Relaxed structures: Ba0.5Pb0.5SnO3/KNbO3 on Ba0.5Pb0.5SnO3(001)

Each layer is strained to the substrate's lattice, and an alloy is one ordered cell. In a superlattice, the layers' middles were held while the interfaces relaxed.

A superlattice of the two layers (Ba5K13Nb13O72Pb6Sn11), relaxed in r2SCAN:
120
Lattice="5.801 0 0 0 5.801 0 0 0 48.3737" pbc="T T T"
O 1.476 1.49 0.048
Sn 0.016 5.785 0.006
O 4.316 1.494 0.068
O 1.479 4.318 0.092
O 4.304 4.325 0.121
O 2.774 2.844 2.049
Ba 2.925 5.783 2.048
O 0.049 0.189 2.059
Pb 0.178 2.748 2.06
O 4.493 4.216 4.006
O 4.236 1.328 4.13
Sn 2.914 2.905 4.112
O 1.577 4.472 4.102
Sn 5.8 5.796 4.116
O 1.334 1.573 4.2
Ba 2.865 0.035 6.177
O 3.12 3.004 6.174
Pb 5.652 3.046 6.164
O 5.709 5.579 6.175
O 1.346 1.554 8.071
Sn 0 0 8.233
O 4.25 1.35 8.234
Sn 2.901 2.901 8.233
O 1.551 4.451 8.233
O 4.455 4.247 8.396
O 0.112 0.229 10.292
Pb 0.134 2.766 10.292
O 2.671 2.789 10.292
Ba 2.933 5.769 10.292
O 4.455 4.247 12.187
Sn 0 0 12.35
O 4.25 1.35 12.349
Sn 2.901 2.901 12.35
O 1.551 4.451 12.351
O 1.346 1.554 12.513
Ba 2.868 0.032 14.408
O 3.13 3.012 14.408
Pb 5.667 3.035 14.408
O 5.689 5.572 14.408
O 1.333 1.568 16.342
O 4.235 1.333 16.458
Sn 2.909 2.902 16.473
O 1.572 4.471 16.488
Sn 5.798 5.796 16.472
O 4.465 4.238 16.609
O 0.059 0.215 18.538
Pb 0.159 2.742 18.53
O 2.719 2.791 18.535
Ba 2.938 5.772 18.554
O 4.456 4.237 20.526
O 1.524 4.431 20.543
Sn 2.871 2.905 20.603
Sn 0.006 5.778 20.602
O 4.315 1.424 20.659
O 1.303 1.591 20.652
Pb 5.571 2.814 22.412
K 2.824 0.002 22.61
O 3.048 2.936 22.67
O 0.001 5.792 22.665
O 4.406 1.436 24.611
O 1.49 1.485 24.597
Nb 2.701 2.908 24.621
O 1.484 4.328 24.621
O 4.389 4.38 24.647
Nb 5.613 5.792 24.611
O 0.004 0.011 26.602
K 2.91 0.006 26.602
K 0.003 2.898 26.603
O 2.896 2.894 26.595
Nb 0.205 0.002 28.576
O 1.42 1.42 28.586
O 4.317 1.485 28.582
Nb 3.103 2.901 28.58
O 4.317 4.319 28.577
O 1.418 4.385 28.58
K 2.955 0.002 30.585
O 5.774 0 30.561
K 0.054 2.903 30.585
O 2.876 2.902 30.56
Nb 0 0 32.539
O 1.45 1.45 32.538
O 4.351 1.45 32.539
Nb 2.901 2.901 32.539
O 1.45 4.351 32.538
O 4.351 4.351 32.539
O 0 0 34.518
K 2.9 0 34.518
K 0 2.9 34.518
O 2.9 2.901 34.518
Nb 0 0 36.497
O 1.45 1.45 36.497
O 4.351 1.45 36.497
Nb 2.901 2.901 36.497
O 1.45 4.351 36.497
O 4.351 4.351 36.497
O 0 0 38.477
K 2.901 0 38.477
K 0 2.901 38.477
O 2.901 2.9 38.477
Nb 5.606 0 40.469
O 4.39 1.421 40.459
O 1.492 1.482 40.457
Nb 2.708 2.9 40.45
O 1.492 4.319 40.459
O 4.39 4.379 40.46
O 0.006 0.002 42.436
K 2.901 0 42.436
K 0.008 2.898 42.437
O 2.905 2.897 42.437
O 1.426 1.421 44.423
O 4.314 1.488 44.416
Nb 3.098 2.902 44.393
O 4.315 4.314 44.405
O 1.427 4.376 44.412
Nb 0.206 5.798 44.435
K 2.963 0 46.399
K 0.068 2.896 46.414
O 2.889 2.918 46.417
O 5.754 5.784 46.356
Nb 2.932 2.897 48.354
